Relaxed point defects in CuAsS2 (Pnma)

Each is one defect in a periodic cell, named by the atoms that it adds and removes. Nearby atoms may have rearranged, and its site needn't be the most stable one. Unless it was free, the lattice is the bulk crystal's, which may come from another functional.

One S vacancy (As24Cu24S47, charge +2), relaxed in r2SCAN+rVV10:
95
Lattice="-11.7718 0 0 -5.8859 10.7825 0 0 0 -14.3094" pbc="T T T"
As -13.263 2.735 -13.34
As -7.319 2.706 -13.338
As -13.245 6.284 -13.283
As -7.363 6.274 -13.283
As -13.205 9.847 -13.347
As -7.383 9.822 -13.345
S -5.128 2.664 -12.934
S -11.076 2.825 -12.887
S -11.044 6.297 -12.898
S -5.159 6.261 -12.902
S -16.968 9.732 -12.886
S -11.011 9.888 -12.947
Cu -10.115 0.888 -12.726
S -8.044 0.888 -11.92
S -2.097 0.889 -11.897
S -13.876 4.477 -11.806
S -7.996 4.493 -11.817
Cu -4.347 4.456 -11.808
S -13.88 8.074 -11.819
Cu -10.237 8.096 -11.806
S -7.991 8.092 -11.805
Cu -4.372 0.882 -11.74
Cu -10.239 4.561 -11.681
Cu -16.12 7.991 -11.691
Cu -1.97 0.892 -9.759
Cu -7.425 0.889 -9.745
S -5.061 4.43 -9.661
Cu -13.17 4.477 -9.659
Cu -7.321 4.524 -9.665
Cu -13.201 8.057 -9.663
Cu -7.283 8.121 -9.657
S -10.947 8.154 -9.66
S -5.142 0.893 -9.618
S -10.922 4.577 -9.525
S -5.034 8.019 -9.533
S -8.126 2.714 -8.577
S -14.013 9.861 -8.564
S -2.215 2.7 -8.502
S -13.988 6.265 -8.523
S -8.093 6.325 -8.526
S -8.109 9.886 -8.481
As -4.42 6.155 -8.159
As -10.299 6.438 -8.156
As -4.441 2.701 -8.131
As -10.342 9.899 -8.127
As -16.099 9.622 -7.959
As -10.203 2.972 -7.95
As -1.483 0.895 -6.184
As -13.221 4.482 -6.154
As -7.298 4.476 -6.168
As -13.202 8.095 -6.172
As -7.371 0.891 -6.117
As -7.341 8.09 -6.144
S -9.61 4.449 -5.869
S -15.508 8.115 -5.868
S -3.678 0.902 -5.771
S -3.66 4.497 -5.787
S -9.542 8.084 -5.768
S -9.539 0.894 -5.676
S -12.601 2.72 -4.669
S -6.704 2.725 -4.66
S -6.737 6.218 -4.669
Cu -10.367 6.302 -4.652
S -12.631 6.354 -4.673
S -12.587 9.858 -4.663
S -6.716 9.874 -4.672
Cu -10.347 2.73 -4.578
Cu -4.454 2.721 -4.644
Cu -4.473 6.265 -4.641
Cu -16.236 9.85 -4.584
Cu -10.335 9.879 -4.639
Cu -7.384 2.729 -2.504
S -3.754 2.694 -2.487
Cu -1.506 2.707 -2.508
Cu -13.268 6.304 -2.507
S -9.636 6.265 -2.514
Cu -7.383 6.266 -2.499
S -3.749 6.309 -2.504
S -15.511 9.845 -2.45
Cu -13.265 9.884 -2.506
S -9.637 9.889 -2.483
Cu -7.383 9.899 -2.507
S -9.626 2.734 -2.446
S -6.612 0.909 -1.375
S -0.705 0.908 -1.372
S -12.496 4.51 -1.385
S -12.469 8.094 -1.363
S -6.614 8.079 -1.4
S -6.578 4.494 -1.343
As -10.27 0.898 -1.042
As -4.408 0.903 -0.985
As -4.362 4.499 -1.033
As -10.258 8.087 -1.038
As -10.307 4.512 -0.948
As -4.43 8.075 -0.945

One S vacancy (As24Cu24S47, charge -2), relaxed in r2SCAN+rVV10:
95
Lattice="-11.7718 0 0 -5.8859 10.7825 0 0 0 -14.3094" pbc="T T T"
As -13.306 6.313 -13.359
As -7.416 6.27 -13.355
As -13.226 2.696 -13.325
As -7.354 2.674 -13.293
As -13.246 9.899 -13.295
As -7.35 9.88 -13.33
S -11.074 6.322 -13.055
S -5.185 6.253 -13.054
S -11.048 2.738 -12.859
S -5.163 2.691 -12.92
S -16.937 9.829 -12.888
S -11.049 9.869 -12.935
S -2.12 0.891 -11.851
S -13.929 4.546 -11.868
S -8.027 8.047 -11.851
Cu -10.229 0.882 -11.848
S -7.976 0.89 -11.781
Cu -4.371 0.884 -11.817
S -8.047 4.516 -11.845
Cu -4.408 4.521 -11.795
Cu -10.295 4.61 -11.786
Cu -10.274 8.046 -11.798
Cu -4.411 7.968 -11.794
S -13.931 8.072 -11.835
S -11.002 0.888 -9.72
S -5.017 0.887 -9.652
Cu -1.472 0.889 -9.663
S -5.159 4.429 -9.667
Cu -7.444 4.51 -9.664
Cu -13.254 4.669 -9.722
S -11.022 4.666 -9.664
Cu -7.374 7.941 -9.684
S -5.135 7.923 -9.67
Cu -13.308 8.057 -9.655
S -11.028 8.15 -9.671
Cu -7.235 0.876 -9.563
S -2.21 2.771 -8.635
S -8.104 9.826 -8.588
S -8.092 2.655 -8.541
S -13.977 9.905 -8.502
S -14.096 6.321 -8.43
S -8.213 6.262 -8.432
As -10.479 6.275 -8.252
As -4.588 6.326 -8.252
As -4.386 2.706 -8.206
As -10.294 9.9 -8.195
As -10.2 2.188 -7.955
As -16.093 10.383 -7.94
As -1.363 0.889 -6.15
As -13.227 4.561 -6.168
As -7.377 7.997 -6.161
As -7.337 4.337 -6.109
As -13.243 8.231 -6.107
S -3.576 0.896 -5.827
As -8.248 0.91 -5.735
S -3.619 4.508 -5.674
S -9.525 4.249 -5.62
S -9.527 8.06 -5.621
S -15.42 8.302 -5.599
Cu -10.111 2.173 -4.767
Cu -15.98 10.413 -4.779
S -12.428 2.613 -4.705
S -6.696 2.625 -4.659
Cu -4.434 2.64 -4.663
Cu -10.291 6.159 -4.664
S -12.546 6.296 -4.692
S -6.69 6.255 -4.696
Cu -4.433 6.376 -4.68
S -12.603 9.959 -4.674
Cu -10.351 9.964 -4.66
S -6.531 9.969 -4.707
Cu -1.456 2.644 -2.593
Cu -7.328 9.975 -2.595
S -9.626 2.637 -2.46
Cu -7.378 2.726 -2.504
S -3.713 2.676 -2.515
Cu -13.257 6.28 -2.55
S -9.629 6.255 -2.465
Cu -7.373 6.287 -2.54
S -3.743 6.308 -2.484
S -15.508 9.944 -2.459
Cu -13.252 9.884 -2.51
S -9.592 9.914 -2.516
S -6.553 0.908 -1.392
S -12.485 4.46 -1.416
S -6.583 4.504 -1.377
S -12.474 8.082 -1.404
S -6.597 8.127 -1.447
S -0.675 0.911 -1.297
As -10.214 0.899 -0.951
As -4.34 0.9 -1.041
As -10.295 4.476 -0.979
As -4.384 4.524 -0.999
As -16.185 8.104 -1.002
As -10.284 8.067 -0.999

One S vacancy (As24Cu24S47, charge +1, atomic moments summing to 0.6 μB), relaxed in r2SCAN+rVV10:
95
Lattice="-11.7718 0 0 -5.8859 10.7825 0 0 0 -14.3094" pbc="T T T"
As -7.304 2.698 -13.335
As -1.49 2.727 -13.334
As -13.266 6.286 -13.295
As -7.377 6.275 -13.304
As -7.388 9.83 -13.343
As -13.202 9.856 -13.34
S -5.131 2.684 -12.876
S -11.082 2.807 -12.861
S -11.059 6.298 -12.93
S -5.167 6.255 -12.942
S -16.97 9.725 -12.896
S -11.019 9.881 -12.912
Cu -10.119 0.872 -12.69
S -8.04 0.888 -11.909
S -2.091 0.882 -11.88
S -13.905 4.492 -11.817
S -8.003 4.511 -11.829
S -13.878 8.071 -11.819
Cu -10.261 8.066 -11.782
S -8.015 8.084 -11.823
Cu -4.363 0.882 -11.731
Cu -4.384 4.5 -11.744
Cu -10.24 4.576 -11.709
Cu -16.108 7.965 -11.723
Cu -7.339 0.871 -9.753
Cu -1.916 0.885 -9.738
Cu -13.226 4.517 -9.663
Cu -7.335 4.496 -9.671
Cu -13.215 8.123 -9.657
Cu -7.328 8.093 -9.669
S -5.092 0.901 -9.596
S -10.972 4.527 -9.58
S -5.071 4.505 -9.592
S -10.96 8.118 -9.623
S -5.076 8.088 -9.608
S -8.157 2.681 -8.652
S -14.065 9.907 -8.582
S -2.212 2.716 -8.519
S -13.996 6.317 -8.529
S -8.111 6.294 -8.545
S -8.109 9.868 -8.483
As -16.263 9.967 -8.383
As -10.287 2.76 -8.238
As -4.419 2.752 -8.107
As -10.295 6.346 -8.139
As -4.409 6.321 -8.111
As -10.333 9.887 -8.119
As -1.459 0.882 -6.169
As -7.358 0.874 -6.135
As -13.198 4.484 -6.122
As -7.34 4.475 -6.11
As -13.27 8.083 -6.123
As -7.337 8.078 -6.118
S -9.547 0.893 -5.783
S -3.659 0.902 -5.776
S -9.561 4.474 -5.775
S -3.645 4.492 -5.771
S -15.449 8.078 -5.726
S -9.542 8.074 -5.744
S -12.581 2.688 -4.662
S -12.578 9.891 -4.657
S -6.692 9.881 -4.664
Cu -10.333 2.68 -4.621
S -6.692 2.701 -4.646
Cu -4.444 2.71 -4.634
S -12.561 6.273 -4.645
Cu -10.311 6.271 -4.598
S -6.673 6.255 -4.647
Cu -4.42 6.268 -4.581
Cu -16.215 9.901 -4.624
Cu -10.328 9.89 -4.641
S -9.635 2.713 -2.468
Cu -7.39 2.714 -2.504
S -3.75 2.681 -2.48
Cu -1.5 2.691 -2.511
Cu -13.258 6.277 -2.502
S -9.62 6.282 -2.456
Cu -7.371 6.266 -2.497
S -15.513 9.859 -2.468
Cu -13.264 9.896 -2.506
S -9.633 9.888 -2.482
Cu -7.381 9.903 -2.507
S -3.739 6.26 -2.44
S -12.489 4.483 -1.36
S -12.481 8.089 -1.377
S -6.61 8.083 -1.399
S -6.602 0.908 -1.348
S -0.702 0.901 -1.35
S -6.583 4.481 -1.339
As -10.261 0.889 -1.046
As -4.388 0.894 -0.992
As -4.368 4.478 -0.984
As -10.276 8.09 -1.009
As -10.297 4.494 -0.946
As -4.43 8.079 -0.948

One S vacancy (As24Cu24S47, charge -1, atomic moments summing to 0.8 μB), loosely relaxed in r2SCAN+rVV10:
95
Lattice="-11.7718 0 0 -5.8859 10.7825 0 0 0 -14.3094" pbc="T T T"
As -13.234 2.69 -13.328
As -7.354 2.682 -13.316
As -13.296 6.303 -13.344
As -7.409 6.277 -13.335
As -13.235 9.885 -13.318
As -7.351 9.882 -13.327
S -11.066 6.295 -13.042
S -5.18 6.264 -13.039
S -11.059 2.732 -12.871
S -5.167 2.696 -12.915
S -16.942 9.829 -12.899
S -11.043 9.863 -12.922
Cu -10.247 0.88 -11.867
S -13.928 4.546 -11.858
S -7.995 0.889 -11.822
Cu -4.372 0.886 -11.811
S -2.118 0.89 -11.843
S -8.052 4.504 -11.842
Cu -4.41 4.525 -11.796
Cu -10.308 4.582 -11.764
Cu -10.287 8.026 -11.797
S -8.037 8.04 -11.849
Cu -4.418 7.98 -11.785
S -13.937 8.083 -11.845
S -10.97 0.877 -9.72
Cu -7.281 0.871 -9.652
Cu -1.449 0.896 -9.656
S -5.157 4.442 -9.666
Cu -7.44 4.5 -9.661
Cu -13.272 4.657 -9.69
Cu -7.381 7.936 -9.679
S -5.145 7.941 -9.657
Cu -13.307 8.071 -9.656
S -11.03 8.116 -9.664
S -5.036 0.879 -9.644
S -11.037 4.645 -9.644
S -2.239 2.763 -8.633
S -8.116 9.831 -8.603
S -8.111 2.634 -8.537
S -13.993 9.93 -8.488
S -8.217 6.248 -8.437
S -14.105 6.343 -8.441
As -4.418 2.708 -8.181
As -10.479 6.28 -8.214
As -4.596 6.321 -8.228
As -10.298 9.889 -8.173
As -10.242 2.295 -8.016
As -16.13 10.283 -7.987
As -1.372 0.896 -6.152
As -13.226 4.541 -6.157
As -7.363 8.013 -6.166
As -7.327 4.353 -6.101
As -13.218 8.213 -6.096
S -3.586 0.891 -5.835
As -8.155 0.909 -5.717
S -3.619 4.509 -5.668
S -9.522 4.257 -5.638
S -9.512 8.063 -5.626
S -15.405 8.316 -5.616
Cu -10.092 2.195 -4.769
Cu -15.974 10.416 -4.779
S -12.418 2.62 -4.709
Cu -4.425 2.639 -4.656
Cu -10.302 6.163 -4.686
S -12.56 6.3 -4.678
S -6.692 6.254 -4.696
Cu -4.43 6.395 -4.703
S -12.587 9.962 -4.658
Cu -10.331 9.957 -4.654
S -6.532 9.977 -4.707
S -6.684 2.622 -4.646
Cu -1.449 2.648 -2.591
Cu -7.334 9.975 -2.591
S -9.61 2.628 -2.473
Cu -7.358 2.723 -2.487
S -3.707 2.675 -2.505
Cu -13.261 6.29 -2.529
S -9.632 6.252 -2.477
Cu -7.373 6.288 -2.534
S -3.749 6.313 -2.498
Cu -13.239 9.888 -2.496
S -9.599 9.91 -2.504
S -15.496 9.96 -2.48
S -6.593 8.127 -1.454
S -6.54 0.908 -1.376
S -12.487 4.464 -1.417
S -6.576 4.51 -1.377
S -12.464 8.087 -1.39
S -0.677 0.912 -1.304
As -10.215 0.902 -0.972
As -4.324 0.903 -1.024
As -10.297 4.479 -0.992
As -4.379 4.521 -1.004
As -16.181 8.104 -1.022
As -10.269 8.067 -1.001

One S vacancy (As24Cu24S47, charge -3, atomic moments summing to 0.8 μB), relaxed in r2SCAN+rVV10:
95
Lattice="-11.7718 0 0 -5.8859 10.7825 0 0 0 -14.3094" pbc="T T T"
As -13.282 6.301 -13.384
As -7.403 6.275 -13.42
As -13.215 2.683 -13.297
As -7.36 2.657 -13.316
As -13.257 9.904 -13.319
As -7.345 9.887 -13.307
S -5.179 6.249 -13.076
S -11.061 6.313 -13.049
S -5.171 2.677 -12.912
S -16.935 9.865 -12.852
S -11.058 9.875 -12.93
S -11.042 2.694 -12.818
S -13.936 4.532 -11.882
S -8.023 4.539 -11.901
S -13.92 8.067 -11.87
S -8.029 8.056 -11.883
S -7.998 0.879 -11.784
Cu -4.366 0.878 -11.788
S -2.11 0.888 -11.805
Cu -4.412 4.518 -11.808
Cu -10.269 4.587 -11.814
Cu -4.393 7.971 -11.848
Cu -10.275 8.05 -11.804
Cu -10.261 0.873 -11.68
S -5.128 4.449 -9.673
Cu -13.279 4.616 -9.734
S -11.04 4.649 -9.713
Cu -7.394 4.598 -9.744
S -5.14 7.914 -9.738
Cu -13.299 8.043 -9.697
Cu -7.38 7.96 -9.726
S -11.024 8.132 -9.677
Cu -7.286 0.836 -9.557
S -5.04 0.878 -9.626
Cu -1.397 0.887 -9.64
S -10.919 0.889 -9.495
S -8.048 2.741 -8.693
S -2.22 2.739 -8.621
S -8.095 9.83 -8.598
S -14.093 6.312 -8.49
S -8.21 6.278 -8.486
S -13.969 9.839 -8.516
As -10.453 6.265 -8.283
As -4.568 6.338 -8.283
As -4.395 2.706 -8.175
As -10.275 9.892 -8.166
As -10.111 2.496 -7.912
As -16.096 10.092 -7.81
As -9.083 0.932 -6.199
As -1.418 0.892 -6.147
As -13.18 4.559 -6.148
As -7.313 8.012 -6.134
As -7.245 4.315 -6.015
As -13.149 8.257 -6.019
S -3.621 0.89 -5.799
S -3.595 4.521 -5.742
S -9.491 8.039 -5.695
S -9.469 4.274 -5.581
S -15.372 8.27 -5.574
S -12.553 2.665 -4.681
S -6.606 2.686 -4.686
S -12.514 6.241 -4.651
Cu -10.259 6.178 -4.679
S -6.634 6.32 -4.657
Cu -4.376 6.359 -4.688
S -12.519 9.92 -4.721
S -6.641 9.934 -4.684
Cu -16.153 10.319 -4.682
Cu -10.309 2.274 -4.648
Cu -4.37 2.723 -4.641
Cu -10.288 9.866 -4.64
Cu -7.353 2.7 -2.563
Cu -13.236 9.905 -2.59
S -9.603 2.622 -2.481
S -3.712 2.68 -2.48
Cu -1.465 2.657 -2.527
Cu -13.247 6.277 -2.517
S -9.615 6.269 -2.465
Cu -7.363 6.289 -2.522
S -3.73 6.296 -2.477
S -9.594 9.909 -2.483
S -15.489 9.97 -2.492
Cu -7.344 9.964 -2.538
S -6.561 0.901 -1.389
S -12.461 4.463 -1.376
S -6.594 4.483 -1.371
S -12.479 8.106 -1.402
S -6.575 8.13 -1.424
S -0.65 0.913 -1.311
As -4.352 0.904 -1.01
As -10.263 4.478 -1
As -4.394 4.521 -0.972
As -16.156 8.118 -1.034
As -10.287 8.081 -0.989
As -10.199 0.902 -0.944

One Cu vacancy (As24Cu23S48, charge -1), loosely relaxed in r2SCAN+rVV10:
95
Lattice="-11.7718 0 0 -5.8859 10.7825 0 0 0 -14.3094" pbc="T T T"
As -13.22 2.705 -13.356
As -7.329 9.864 -13.352
As -7.374 2.641 -13.275
As -13.269 6.317 -13.3
As -7.382 6.264 -13.3
As -13.26 9.932 -13.27
S -11.042 2.64 -12.997
S -16.919 9.923 -13.013
S -5.163 2.675 -12.911
S -11.066 6.266 -12.915
S -5.18 6.296 -12.911
S -11.046 9.884 -12.916
S -8.1 0.897 -11.863
Cu -4.321 0.885 -11.798
S -2.072 0.893 -11.842
Cu -10.301 4.427 -11.805
S -13.906 4.505 -11.847
S -8.04 4.473 -11.815
Cu -4.388 4.487 -11.795
Cu -16.178 8.134 -11.812
S -13.924 8.115 -11.81
Cu -10.263 8.065 -11.804
S -8.013 8.083 -11.84
S -10.87 0.892 -9.685
Cu -7.34 0.89 -9.74
S -5.08 0.891 -9.663
Cu -1.355 0.892 -9.682
Cu -13.224 4.501 -9.69
Cu -7.338 4.481 -9.668
Cu -13.208 8.098 -9.661
Cu -7.327 8.072 -9.674
S -10.97 4.459 -9.644
S -5.081 4.502 -9.645
S -10.958 8.074 -9.646
S -5.079 8.114 -9.643
S -2.225 2.688 -8.569
S -8.102 9.895 -8.554
S -8.106 2.676 -8.524
S -14 6.296 -8.537
S -8.114 6.285 -8.529
S -13.986 9.905 -8.509
As -10.327 2.642 -8.166
As -4.422 2.697 -8.175
As -10.319 6.276 -8.167
As -4.434 6.322 -8.17
As -16.204 9.948 -8.158
As -10.303 9.895 -8.174
As -7.359 0.892 -6.155
As -13.224 4.481 -6.161
As -7.345 4.476 -6.152
As -7.343 8.078 -6.159
As -1.454 0.891 -6.149
As -13.236 8.086 -6.147
S -3.657 0.902 -5.786
S -9.54 4.493 -5.761
S -3.658 4.497 -5.796
S -9.543 8.082 -5.78
S -9.557 0.904 -5.744
S -15.425 8.096 -5.737
S -12.574 2.699 -4.667
S -6.696 2.698 -4.666
S -12.572 6.282 -4.677
S -6.687 6.293 -4.681
S -12.581 9.894 -4.664
S -6.69 9.893 -4.669
Cu -10.324 2.718 -4.593
Cu -4.447 2.712 -4.649
Cu -10.318 6.291 -4.62
Cu -4.431 6.281 -4.624
Cu -16.209 9.895 -4.583
Cu -10.326 9.89 -4.647
Cu -7.394 2.722 -2.505
S -3.754 2.691 -2.492
Cu -1.506 2.719 -2.513
Cu -13.272 6.299 -2.531
S -9.639 6.28 -2.465
Cu -7.385 6.282 -2.534
S -3.756 6.289 -2.467
Cu -13.279 9.893 -2.506
S -9.638 9.894 -2.491
Cu -7.386 9.9 -2.515
S -9.65 2.697 -2.417
S -15.537 9.892 -2.412
S -6.606 0.91 -1.376
S -0.741 0.912 -1.367
S -12.516 4.513 -1.37
S -6.59 4.508 -1.378
S -12.475 8.089 -1.398
S -6.632 8.083 -1.394
As -4.405 0.903 -1.002
As -4.382 4.514 -1.019
As -10.275 8.073 -1.022
As -10.319 0.907 -0.899
As -10.328 4.447 -0.912
As -4.453 8.144 -0.91

One As vacancy (As23Cu24S48, charge -3), relaxed in r2SCAN+rVV10:
95
Lattice="-11.7718 0 0 -5.8859 10.7825 0 0 0 -14.3094" pbc="T T T"
As -1.389 2.546 -13.588
As -7.278 10.006 -13.583
As -7.357 2.702 -13.306
As -13.256 9.875 -13.298
As -13.344 6.254 -13.208
As -7.46 6.326 -13.219
S -16.915 9.851 -12.956
S -11.028 2.707 -12.947
S -5.174 2.712 -12.892
S -11.118 6.287 -12.932
S -5.235 6.278 -12.943
S -11.066 9.853 -12.894
S -2.109 0.891 -11.976
Cu -10.274 0.886 -11.911
S -8.026 0.898 -11.848
Cu -4.366 0.887 -11.819
Cu -10.343 4.503 -11.786
S -8.077 4.463 -11.805
Cu -4.414 4.54 -11.767
S -13.943 4.599 -11.79
Cu -10.277 8.024 -11.775
S -8.037 8.004 -11.796
S -13.967 8.128 -11.797
Cu -4.46 8.054 -11.794
Cu -1.437 0.889 -9.785
S -10.95 0.893 -9.701
Cu -7.326 0.887 -9.699
S -5.073 0.897 -9.67
Cu -7.349 4.509 -9.669
Cu -13.215 4.553 -9.661
Cu -7.324 8.035 -9.659
Cu -13.218 8.06 -9.667
S -10.967 4.508 -9.617
S -5.096 4.511 -9.616
S -10.97 8.076 -9.624
S -5.077 8.071 -9.614
S -2.221 2.691 -8.619
S -8.11 9.891 -8.604
S -8.12 2.687 -8.545
S -8.109 6.284 -8.453
S -14.006 9.89 -8.536
S -13.994 6.309 -8.446
As -10.322 2.688 -8.169
As -4.403 2.708 -8.184
As -16.213 9.92 -8.167
As -10.297 9.901 -8.185
As -10.32 6.294 -8.112
As -4.437 6.318 -8.103
As -7.351 0.887 -6.153
As -1.419 0.893 -6.155
As -7.353 4.486 -6.168
As -13.247 8.071 -6.17
As -13.219 4.451 -6.104
As -7.341 8.11 -6.098
S -3.633 0.896 -5.799
S -9.558 4.48 -5.8
S -3.651 4.471 -5.778
S -15.448 8.101 -5.778
S -9.539 8.103 -5.764
S -9.545 0.91 -5.746
S -6.698 2.693 -4.675
S -12.577 6.277 -4.67
S -6.691 6.299 -4.666
S -12.584 9.894 -4.67
S -12.572 2.634 -4.612
Cu -10.326 2.726 -4.559
Cu -4.454 2.68 -4.645
Cu -10.321 6.283 -4.638
Cu -4.434 6.287 -4.635
Cu -16.201 9.895 -4.567
Cu -10.334 9.908 -4.633
S -6.679 9.967 -4.612
Cu -1.522 2.51 -2.455
S -3.775 2.679 -2.487
Cu -7.398 2.753 -2.524
Cu -13.249 6.237 -2.49
S -3.726 6.245 -2.502
S -9.624 6.324 -2.498
Cu -7.374 6.363 -2.49
Cu -13.281 9.869 -2.51
S -9.648 9.905 -2.481
Cu -7.391 10.089 -2.463
S -9.632 2.662 -2.418
S -15.518 9.916 -2.42
S -12.441 4.395 -1.466
S -6.554 8.198 -1.467
S -6.614 0.911 -1.383
S -6.583 4.528 -1.407
S -12.472 8.073 -1.414
As -10.198 4.326 -1.095
As -16.081 8.253 -1.1
As -4.423 0.9 -1.011
S -0.715 0.904 -0.973
As -4.383 4.542 -1.02
As -10.28 8.034 -1.021

One interstitial S atom (As24Cu24S49, charge -2), loosely relaxed in r2SCAN+rVV10:
97
Lattice="-11.7718 0 0 -5.8859 10.7825 0 0 0 -14.3094" pbc="T T T"
As -13.265 6.289 -13.295
As -13.268 9.875 -13.302
As -7.437 6.367 -13.243
As -7.425 9.803 -13.22
As -7.5 2.722 -13.138
As -1.624 2.66 -13.123
S -11.066 6.258 -12.883
S -5.221 6.275 -12.886
S -11.067 9.889 -12.899
S -11.169 2.677 -12.846
S -5.274 2.69 -12.841
S -16.99 9.876 -12.845
S -8.103 0.785 -11.798
S -13.998 4.598 -11.789
S -13.929 8.08 -11.83
Cu -10.344 8.071 -11.753
Cu -4.4 8.057 -11.81
Cu -10.371 0.887 -11.718
Cu -4.472 0.919 -11.711
Cu -10.347 4.427 -11.712
Cu -4.496 4.503 -11.726
S -8.099 8.08 -11.682
S -2.242 1.141 -11.585
S -8.117 4.244 -11.604
Cu -7.377 0.802 -9.677
Cu -13.266 4.589 -9.669
Cu -13.254 8.089 -9.678
S -11.013 0.861 -9.556
S -5.133 0.863 -9.554
S -11.024 4.518 -9.558
S -5.115 4.526 -9.565
S -11.01 8.085 -9.594
Cu -7.327 8.069 -9.585
S -5.09 8.082 -9.621
Cu -1.472 0.954 -9.491
Cu -7.343 4.428 -9.514
S -8.185 2.576 -8.529
S -2.299 2.817 -8.52
S -14.037 6.341 -8.464
S -8.165 6.271 -8.486
S -14.036 9.842 -8.46
S -8.163 9.885 -8.482
As -10.398 6.277 -8.112
As -4.469 6.324 -8.108
As -16.236 9.871 -8.099
As -10.392 9.899 -8.101
As -10.348 2.651 -8.042
As -4.46 2.755 -8.047
As -1.446 1.06 -6.283
As -7.312 4.319 -6.295
As -7.413 8.073 -6.346
As -7.298 0.888 -6.15
As -13.172 4.485 -6.138
As -13.266 8.078 -6.145
S -9.545 4.44 -5.866
S -9.52 0.932 -5.795
S -3.67 0.957 -5.845
S -3.622 4.477 -5.794
S -9.519 8.081 -5.693
S -15.423 8.083 -5.624
S -6.696 6.053 -4.961
S -6.706 10.117 -4.952
S -6.685 2.662 -4.651
S -12.532 6.275 -4.681
S -12.536 9.904 -4.683
S -12.575 2.74 -4.636
Cu -10.321 2.726 -4.583
Cu -4.433 2.719 -4.586
Cu -10.269 6.205 -4.644
Cu -4.432 6.183 -4.59
Cu -16.209 9.993 -4.611
Cu -10.276 9.96 -4.649
S -6.091 8.09 -3.087
Cu -7.327 6.198 -2.708
Cu -7.331 9.979 -2.699
S -9.591 2.711 -2.45
Cu -7.333 2.78 -2.466
S -3.637 6.111 -2.466
Cu -13.189 6.218 -2.523
S -9.561 6.24 -2.498
S -9.574 9.916 -2.496
Cu -13.197 9.977 -2.523
S -15.412 10.07 -2.483
Cu -13.222 2.659 -2.434
S -3.704 2.684 -2.447
S -12.46 8.096 -1.507
S -0.677 0.819 -1.365
S -6.535 0.949 -1.37
S -6.562 4.589 -1.351
S -12.414 4.472 -1.348
As -4.815 8.089 -1.317
As -10.229 0.909 -0.977
As -4.351 0.912 -0.974
As -10.226 4.483 -0.968
As -4.343 4.486 -0.96
As -10.288 8.09 -1.043
S -7.246 8.091 -0.484

One interstitial S atom (As24Cu24S49, charge -1, atomic moments summing to 0.9 μB), loosely relaxed in r2SCAN+rVV10:
97
Lattice="-11.7718 0 0 -5.8859 10.7825 0 0 0 -14.3094" pbc="T T T"
As -13.277 6.282 -13.295
As -7.43 6.335 -13.267
As -13.27 9.877 -13.304
As -7.428 9.828 -13.234
As -7.475 2.709 -13.138
As -1.604 2.665 -13.124
S -11.149 2.675 -12.877
S -5.248 2.689 -12.868
S -11.081 6.26 -12.884
S -5.217 6.274 -12.886
S -16.995 9.882 -12.856
S -11.072 9.889 -12.896
S -8.104 0.803 -11.794
S -14 4.578 -11.789
Cu -16.174 8.067 -11.805
S -13.93 8.082 -11.831
Cu -10.345 8.07 -11.759
Cu -10.367 0.894 -11.726
Cu -4.467 0.922 -11.717
Cu -10.356 4.428 -11.724
Cu -4.493 4.494 -11.728
S -8.097 8.073 -11.739
S -2.234 1.104 -11.612
S -8.121 4.278 -11.641
Cu -7.384 0.818 -9.666
Cu -13.273 4.57 -9.664
Cu -13.256 8.089 -9.677
S -11.015 0.871 -9.562
S -5.138 0.869 -9.565
S -11.028 4.508 -9.566
S -5.136 4.512 -9.573
S -11.007 8.085 -9.597
Cu -7.324 8.06 -9.643
S -5.086 8.079 -9.623
Cu -1.48 0.957 -9.507
Cu -7.377 4.433 -9.538
S -8.194 2.592 -8.513
S -2.313 2.803 -8.506
S -14.049 6.332 -8.481
S -8.166 6.283 -8.498
S -14.051 9.848 -8.473
S -8.159 9.87 -8.504
As -10.369 2.669 -8.062
As -4.488 2.732 -8.072
As -10.393 6.278 -8.109
As -4.48 6.313 -8.101
As -16.25 9.873 -8.087
As -10.383 9.893 -8.105
As -1.453 1.059 -6.273
As -7.325 4.328 -6.279
As -7.424 8.075 -6.348
As -13.269 8.082 -6.154
As -7.321 0.875 -6.137
As -13.199 4.508 -6.122
S -3.668 0.948 -5.837
S -9.549 4.45 -5.848
S -9.533 0.907 -5.746
S -3.638 4.504 -5.747
S -15.429 8.095 -5.653
S -9.532 8.084 -5.71
S -6.712 6.069 -4.925
S -6.726 10.102 -4.928
S -6.693 2.655 -4.657
S -12.536 6.294 -4.673
S -12.536 9.89 -4.68
S -12.587 2.74 -4.642
Cu -10.333 2.722 -4.607
Cu -4.438 2.71 -4.616
Cu -10.276 6.22 -4.636
Cu -10.276 9.953 -4.643
Cu -4.447 6.23 -4.539
Cu -16.238 9.967 -4.543
S -5.962 8.095 -3.072
Cu -7.292 6.295 -2.624
Cu -7.297 9.908 -2.639
S -9.594 2.727 -2.467
Cu -7.339 2.747 -2.474
S -3.712 2.666 -2.461
Cu -13.165 6.239 -2.516
S -9.559 6.261 -2.495
S -9.568 9.901 -2.494
Cu -13.17 9.96 -2.526
Cu -1.46 2.666 -2.442
S -3.607 6.113 -2.436
S -15.381 10.065 -2.448
S -12.454 8.099 -1.462
S -0.673 0.83 -1.386
S -6.53 0.94 -1.363
S -12.412 4.469 -1.357
S -6.563 4.565 -1.378
As -4.808 8.087 -1.211
As -10.228 0.931 -1.008
As -4.344 0.902 -0.97
As -10.222 4.492 -0.974
As -4.348 4.463 -0.995
As -10.276 8.094 -1.044
S -7.197 8.096 -0.522
